Relaxed structures from a DFT study of B on Si's site next to interstitial Cu in SiO2 (P3221)

They can include metastable forms, forms that only their symmetry keeps from distorting, and reference structures, such as a clean host or a free molecule. Many lattices were held, and may come from another functional. Learned potentials proposed many of the starting structures, and made any amorphous part.

A supercell with the defect (1 B, 1 Cu, 48 O and 23 Si atoms), relaxed in r2SCAN:
73
Lattice="0 -8.5203 -5.416 0 8.5203 -5.416 9.8384 0 -5.416" pbc="T T T"
O 8.113 0.637 -13.784
O 6.312 -1.187 -13.251
O 8.788 3.134 -13.271
Si 9.53 -4.257 -12.663
Si 7.199 -0.003 -12.612
Si 9.743 4.269 -12.64
O 6.228 1.12 -12
O 8.821 5.43 -12.007
O 8.647 -3.148 -11.927
O 5.771 3.713 -11.58
O 8.166 -0.607 -11.459
O 3.24 -0.639 -11.417
Si 6.185 2.329 -10.917
Si 3.747 -2.04 -10.79
Si 8.657 -1.988 -10.784
Si 8.68 6.534 -10.841
O 7.659 2.474 -10.255
O 7.678 -5.978 -10.193
O 2.674 2.502 -10.198
O 5.197 -1.856 -10.125
O 2.705 -2.537 -9.65
O 0.241 1.724 -9.668
O 5.175 1.86 -9.731
O 7.713 5.993 -9.659
O 7.688 -2.449 -9.59
Si 3.733 2.033 -9.053
Si 8.625 1.985 -9.069
Si 8.637 -6.504 -9.005
Si 1.261 -2.214 -9.017
Si 6.248 6.24 -9.022
Si 6.207 -2.323 -8.939
O 0.669 -3.589 -8.363
O 3.232 0.638 -8.415
O 8.129 0.603 -8.403
O 5.687 4.863 -8.401
O 5.808 -3.721 -8.293
O 3.786 3.137 -7.874
O 8.624 3.124 -7.902
O 4.028 -5.258 -7.796
O 1.362 -1.108 -7.846
O 6.231 -1.138 -7.829
B 5.014 -4.255 -7.242
Si 2.358 0.002 -7.212
Si 7.191 0.001 -7.225
Si 4.743 4.268 -7.232
Cu 2.455 -4.301 -6.851
O 4.061 -3.185 -6.671
O 1.317 -7.473 -6.567
O 6.288 1.173 -6.585
O 3.803 5.406 -6.582
O 1.488 1.14 -6.475
O 0.72 -4.954 -6.146
O 3.336 -0.689 -6.137
O 8.13 -0.612 -6.058
O 0.831 3.645 -6.053
O 5.681 3.661 -6.067
Si 3.882 -2.072 -5.509
Si 1.234 -6.352 -5.42
Si 6.216 2.288 -5.418
Si 1.349 2.289 -5.345
O 0.322 -1.809 -4.806
O 5.273 -1.746 -4.771
O 0.287 6.829 -4.769
O 2.755 2.592 -4.616
O 2.801 -2.594 -4.401
O 0.284 1.8 -4.225
O 5.233 1.782 -4.249
Si 1.382 -2.297 -3.682
Si 3.846 2.121 -3.504
O 0.85 -3.654 -2.982
O 3.328 0.744 -2.832
O 1.525 -1.151 -2.554
Si 2.367 -0.012 -1.792

A supercell with the defect (1 B, 1 Cu, 48 O and 23 Si atoms), relaxed in HSE06:
73
Lattice="0 -8.5203 -5.416 0 8.5203 -5.416 9.8384 0 -5.416" pbc="T T T"
O 8.107 0.652 -13.774
O 6.317 -1.179 -13.258
O 8.813 3.136 -13.279
Si 9.531 -4.257 -12.65
Si 7.199 -0.001 -12.611
Si 9.76 4.268 -12.638
O 6.227 1.109 -11.987
O 8.833 5.41 -11.989
O 8.649 -3.151 -11.919
O 5.78 3.702 -11.588
O 8.168 -0.612 -11.469
O 3.243 -0.65 -11.425
Si 6.179 2.323 -10.916
Si 3.739 -2.046 -10.787
Si 8.649 -1.987 -10.784
Si 8.667 6.518 -10.837
O 7.666 -5.968 -10.176
O 2.655 2.506 -10.185
O 7.646 2.463 -10.245
O 5.178 -1.861 -10.111
O 2.685 -2.531 -9.657
O 0.225 1.706 -9.682
O 5.158 1.867 -9.742
O 7.686 5.986 -9.671
O 7.671 -2.443 -9.602
Si 3.725 2.043 -9.055
Si 8.627 1.994 -9.07
Si 8.636 -6.5 -9.004
Si 1.254 -2.203 -9.009
Si 6.235 6.243 -9.017
Si 6.201 -2.313 -8.937
O 8.153 0.617 -8.387
O 3.237 0.652 -8.409
O 5.682 4.874 -8.382
O 5.82 -3.7 -8.272
O 0.695 -3.573 -8.319
O 1.368 -1.09 -7.853
O 3.786 3.146 -7.881
O 8.632 3.146 -7.923
O 4.055 -5.253 -7.815
O 6.239 -1.113 -7.849
B 5.021 -4.247 -7.234
Si 2.371 0.004 -7.213
Si 7.206 0.003 -7.228
Si 4.741 4.265 -7.225
Cu 2.451 -4.351 -6.96
O 4.074 -3.204 -6.658
O 1.334 -7.476 -6.561
O 6.313 1.172 -6.58
O 3.801 5.393 -6.566
O 1.507 1.13 -6.458
O 3.348 -0.706 -6.158
O 0.704 -4.969 -6.14
O 8.132 -0.634 -6.07
O 0.852 3.635 -6.065
O 5.676 3.646 -6.07
Si 3.877 -2.085 -5.515
Si 1.226 -6.357 -5.418
Si 6.219 2.283 -5.418
Si 1.355 2.285 -5.344
O 0.303 -1.801 -4.793
O 5.246 -1.747 -4.75
O 0.259 6.819 -4.743
O 2.751 2.587 -4.6
O 2.773 -2.601 -4.434
O 5.227 1.766 -4.266
O 0.277 1.808 -4.238
Si 1.378 -2.287 -3.687
Si 3.856 2.118 -3.507
O 0.856 -3.634 -2.97
O 3.346 0.753 -2.818
O 1.547 -1.137 -2.574
Si 2.38 -0.009 -1.793

A supercell with the defect (1 B, 1 Cu, 48 O and 23 Si atoms), relaxed in PBEsol:
73
Lattice="0 -8.5203 -5.416 0 8.5203 -5.416 9.8384 0 -5.416" pbc="T T T"
O 8.109 0.613 -13.807
O 6.288 -1.197 -13.235
O 8.76 3.117 -13.248
Si 9.533 -4.253 -12.668
Si 7.189 -0.002 -12.614
Si 9.725 4.268 -12.639
O 6.214 1.137 -12.017
O 8.797 5.444 -12.024
O 8.638 -3.133 -11.946
O 5.763 3.738 -11.566
O 3.242 -0.61 -11.403
O 8.161 -0.586 -11.445
Si 6.192 2.342 -10.916
Si 3.756 -2.027 -10.796
Si 8.66 -1.98 -10.784
Si 8.683 6.545 -10.84
O 7.682 2.492 -10.271
O 7.699 -5.969 -10.214
O 2.7 2.504 -10.208
O 5.222 -1.844 -10.148
O 5.204 1.852 -9.709
O 2.729 -2.543 -9.64
O 7.707 -2.463 -9.573
O 0.263 1.723 -9.647
O 7.736 5.991 -9.638
Si 8.632 1.981 -9.069
Si 8.638 -6.511 -9.006
Si 1.27 -2.219 -9.024
Si 3.746 2.023 -9.046
Si 6.253 6.232 -9.021
Si 6.209 -2.331 -8.94
O 0.668 -3.61 -8.395
O 3.24 0.612 -8.427
O 8.124 0.585 -8.421
O 5.692 4.838 -8.415
O 5.793 -3.738 -8.305
O 3.773 3.124 -7.852
O 8.617 3.108 -7.88
O 4.011 -5.27 -7.771
O 1.346 -1.12 -7.833
O 6.213 -1.149 -7.815
B 4.997 -4.254 -7.24
Si 2.352 -0.001 -7.212
Si 7.18 0.003 -7.227
Si 4.738 4.27 -7.23
Cu 2.452 -4.319 -6.823
O 4.038 -3.185 -6.691
O 1.294 -7.463 -6.581
O 6.267 1.19 -6.605
O 3.789 5.427 -6.608
O 1.474 1.153 -6.494
O 0.728 -4.926 -6.127
O 3.329 -0.677 -6.115
O 8.124 -0.587 -6.04
O 0.822 3.667 -6.038
O 5.676 3.686 -6.042
Si 3.879 -2.075 -5.507
Si 1.244 -6.345 -5.418
Si 6.219 2.296 -5.417
Si 1.352 2.297 -5.347
O 0.338 -1.793 -4.821
O 5.291 -1.748 -4.79
O 0.31 6.843 -4.792
O 2.775 2.609 -4.636
O 2.816 -2.611 -4.378
O 0.304 1.788 -4.209
O 5.253 1.774 -4.229
Si 1.38 -2.307 -3.679
Si 3.846 2.117 -3.504
O 0.834 -3.679 -3.003
O 3.315 0.725 -2.859
O 1.504 -1.171 -2.529
Si 2.355 -0.011 -1.792

A supercell with the defect (1 B, 1 Cu, 48 O and 23 Si atoms), relaxed in RPBE:
73
Lattice="0 -8.5203 -5.416 0 8.5203 -5.416 9.8384 0 -5.416" pbc="T T T"
O 8.096 0.592 -13.819
O 6.285 -1.226 -13.199
O 8.75 3.104 -13.238
Si 9.507 -4.257 -12.672
Si 7.183 -0.007 -12.606
Si 9.72 4.267 -12.643
O 8.617 -3.118 -11.964
O 6.192 1.134 -12.024
O 8.785 5.454 -12.042
O 5.774 3.75 -11.555
O 3.243 -0.596 -11.397
O 8.174 -0.56 -11.428
Si 6.195 2.34 -10.916
Si 3.759 -2.022 -10.797
Si 8.669 -1.971 -10.787
Si 8.684 6.548 -10.842
O 7.701 2.482 -10.291
O 7.716 -5.968 -10.228
O 5.237 -1.836 -10.162
O 2.705 2.506 -10.219
O 5.215 1.844 -9.695
O 2.739 -2.55 -9.63
O 7.728 -2.467 -9.566
O 0.277 1.692 -9.625
O 7.747 5.978 -9.631
Si 8.637 1.969 -9.073
Si 8.639 -6.525 -9.005
Si 1.268 -2.228 -9.024
Si 3.745 2.013 -9.046
Si 6.258 6.227 -9.014
Si 6.217 -2.338 -8.946
O 0.652 -3.63 -8.411
O 3.236 0.591 -8.439
O 8.136 0.561 -8.433
O 5.679 4.82 -8.439
O 5.806 -3.761 -8.328
O 8.585 3.1 -7.88
O 4.013 -5.285 -7.761
O 6.204 -1.158 -7.809
O 1.333 -1.135 -7.817
O 3.756 3.109 -7.839
B 5.007 -4.263 -7.248
Si 2.339 0.001 -7.209
Si 7.178 0.001 -7.231
Si 4.729 4.267 -7.233
Cu 2.424 -4.2 -6.761
O 4.065 -3.141 -6.7
O 1.282 -7.453 -6.597
O 6.258 1.2 -6.629
O 3.775 5.432 -6.618
O 1.445 1.167 -6.515
O 0.687 -4.93 -6.105
O 3.322 -0.641 -6.089
O 8.122 -0.572 -6.027
O 0.819 3.687 -6.024
O 5.679 3.701 -6.037
Si 3.896 -2.044 -5.496
Si 1.236 -6.351 -5.412
Si 6.225 2.298 -5.424
Si 1.356 2.305 -5.349
O 0.361 -1.792 -4.84
O 5.312 -1.704 -4.781
O 0.321 6.849 -4.803
O 2.794 2.615 -4.656
O 2.845 -2.602 -4.352
O 0.325 1.783 -4.191
O 5.269 1.756 -4.23
Si 1.386 -2.311 -3.677
Si 3.855 2.111 -3.508
O 0.836 -3.699 -3.019
O 3.311 0.703 -2.883
O 1.477 -1.18 -2.512
Si 2.348 -0.012 -1.796
